Relaxed crystal structures

Ba2Ir3O8 (C2/m), relaxed in r2SCAN+rVV10:
{"group": "C2/m", "cell": {"a": 11.868, "b": 6.402, "c": 5.444, "beta": 110.23}, "sites": [["Ba", "4i", 0.2828, 0, 0.8268], ["Ir", "2a", 0, 0, 0], ["Ir", "4h", 0, 0.2534, 0.5], ["O", "4i", 0.0873, 0, 0.4052], ["O", "4i", 0.4031, 0, 0.5261], ["O", "8j", 0.0891, 0.2163, 0.8802]]}

Co2Te3O8 (C2/c), relaxed in r2SCAN+rVV10:
{"group": "C2/c", "cell": {"a": 12.624, "b": 5.136, "c": 11.489, "beta": 98.96}, "sites": [["Co", "8f", 0.2294, 0.2005, 0.3517], ["Te", "4e", 0, 0.837, 0.25], ["Te", "8f", 0.1336, 0.1985, 0.0536], ["O", "8f", 0.081, 0.0674, 0.3569], ["O", "8f", 0.1129, 0.1254, 0.6371], ["O", "8f", 0.197, 0.3719, 0.1926], ["O", "8f", 0.238, 0.4899, 0.9708]]}

Ba3Mn2O8 (R-3m), relaxed in r2SCAN+rVV10:
{"group": "R-3m", "cell": {"a": 5.678, "c": 21.358}, "sites": [["Ba", "3a", 0, 0, 0], ["Ba", "6c", 0, 0, 0.2067], ["Mn", "6c", 0, 0, 0.4072], ["O", "6c", 0, 0, 0.3289], ["O", "18h", 0.1614, 0.8386, 0.5654]]}

Mn2Te3O8 (C2/c), relaxed in r2SCAN+rVV10:
{"group": "C2/c", "cell": {"a": 12.769, "b": 5.331, "c": 11.782, "beta": 98.1}, "sites": [["Mn", "8f", 0.2298, 0.2016, 0.3505], ["Te", "4e", 0, 0.8504, 0.25], ["Te", "8f", 0.1356, 0.1924, 0.0552], ["O", "8f", 0.0782, 0.0701, 0.3537], ["O", "8f", 0.1148, 0.1175, 0.6394], ["O", "8f", 0.1949, 0.3644, 0.1885], ["O", "8f", 0.238, 0.4839, 0.9713]]}

Mn3(PO4)2 (P21/c), relaxed in r2SCAN+rVV10:
{"group": "P2_1/c", "cell": {"a": 5.216, "b": 6.632, "c": 9.869, "beta": 116.2}, "sites": [["Mn", "2a", 0, 0, 0], ["Mn", "4e", 0.2827, 0.156, 0.375], ["P", "4e", 0.344, 0.6648, 0.3051], ["O", "4e", 0.1325, 0.7067, 0.1399], ["O", "4e", 0.237, 0.0185, 0.8616], ["O", "4e", 0.3539, 0.1278, 0.1833], ["O", "4e", 0.3656, 0.6567, 0.91]]}

Mn3(PO4)2 (P21/c), relaxed in r2SCAN+rVV10:
{"group": "P2_1/c", "cell": {"a": 6.133, "b": 4.859, "c": 10.477, "beta": 88.81}, "sites": [["Mn", "2a", 0, 0, 0], ["Mn", "4e", 0.2662, 0.9834, 0.2822], ["P", "4e", 0.2409, 0.4289, 0.1002], ["O", "4e", 0.2238, 0.7427, 0.1056], ["O", "4e", 0.2493, 0.181, 0.4623], ["O", "4e", 0.0348, 0.2823, 0.1619], ["O", "4e", 0.4298, 0.3193, 0.1799]]}

V3Si2O8 (Cmce), relaxed in r2SCAN+rVV10:
{"group": "Cmce", "cell": {"a": 5.778, "b": 11.157, "c": 7.999}, "sites": [["V", "4a", 0, 0, 0], ["V", "8e", 0.25, 0.1278, 0.25], ["Si", "8f", 0, 0.128, 0.6147], ["O", "8f", 0, 0.009, 0.745], ["O", "8f", 0, 0.2488, 0.7281], ["O", "16g", 0.2311, 0.1205, 0.4996]]}

V3Si2O8 (P21/c), relaxed in r2SCAN+rVV10:
{"group": "P2_1/c", "cell": {"a": 5.799, "b": 4.755, "c": 10.187, "beta": 87.5}, "sites": [["V", "2a", 0, 0, 0], ["V", "4e", 0.2599, 1.001, 0.268], ["Si", "4e", 0.2496, 0.4348, 0.0928], ["O", "4e", 0.2339, 0.7727, 0.101], ["O", "4e", 0.2354, 0.1905, 0.4439], ["O", "4e", 0.0236, 0.2647, 0.1639], ["O", "4e", 0.4555, 0.2991, 0.1768]]}
